Relaxed crystal structures

Ba3PdSb2 (Pnma), relaxed in r2SCAN+rVV10:
{"group": "Pnma", "cell": {"a": 13.512, "b": 4.901, "c": 12.976}, "sites": [["Ba", "4c", 0.0544, 0.25, 0.1214], ["Ba", "4c", 0.2236, 0.25, 0.7971], ["Ba", "4c", 0.3844, 0.25, 0.0514], ["Pd", "4c", 0.1215, 0.25, 0.3635], ["Sb", "4c", 0.2973, 0.25, 0.4876], ["Sb", "4c", 0.4782, 0.25, 0.8086]]}

KBa4Sb3O (I4/mcm), relaxed in r2SCAN+rVV10:
{"group": "I4/mcm", "cell": {"a": 8.839, "c": 16.552}, "sites": [["K", "4c", 0, 0, 0], ["Ba", "16l", 0.159, 0.659, 0.1546], ["Sb", "4a", 0, 0, 0.25], ["Sb", "8h", 0.3843, 0.8843, 0], ["O", "4b", 0, 0.5, 0.25]]}

Ba3Sb2O (Pbam), relaxed in r2SCAN+rVV10:
{"group": "Pbam", "cell": {"a": 12.45, "b": 12.689, "c": 5.087}, "sites": [["Ba", "4g", 0.0289, 0.1734, 0], ["Ba", "4g", 0.1812, 0.5157, 0], ["Ba", "4h", 0.2445, 0.7391, 0.5], ["Sb", "4h", 0.0121, 0.3879, 0.5], ["Sb", "4h", 0.1121, 0.9785, 0.5], ["O", "4g", 0.2299, 0.1942, 0]]}

RbBa4Sb3O (I4/mcm), relaxed in r2SCAN+rVV10:
{"group": "I4/mcm", "cell": {"a": 8.954, "c": 16.461}, "sites": [["Rb", "4c", 0, 0, 0], ["Ba", "16l", 0.1577, 0.6577, 0.1549], ["Sb", "4a", 0, 0, 0.25], ["Sb", "8h", 0.3863, 0.8863, 0], ["O", "4b", 0, 0.5, 0.25]]}

Rb2Ba6Sb5HO (I4/mcm), relaxed in r2SCAN+rVV10:
{"group": "I4/mcm", "cell": {"a": 8.822, "c": 28.066}, "sites": [["Rb", "8h", 0.1677, 0.6677, 0], ["Ba", "8f", 0, 0, 0.0932], ["Ba", "16l", 0.1586, 0.6586, 0.194], ["Sb", "4a", 0, 0, 0.25], ["Sb", "16l", 0.116, 0.616, 0.3974], ["O", "4b", 0, 0.5, 0.25], ["H", "4c", 0, 0, 0]]}

Ba8Sb4H2O (I4/mmm), relaxed in r2SCAN+rVV10:
{"group": "I4/mmm", "cell": {"a": 5.182, "c": 37.761}, "sites": [["Ba", "4c", 0, 0.5, 0], ["Ba", "4d", 0, 0.5, 0.25], ["Ba", "4e", 0, 0, 0.0846], ["Ba", "4e", 0, 0, 0.3407], ["Sb", "4e", 0, 0, 0.1798], ["Sb", "4e", 0, 0, 0.433], ["O", "2a", 0, 0, 0], ["H", "4e", 0, 0, 0.2711]]}
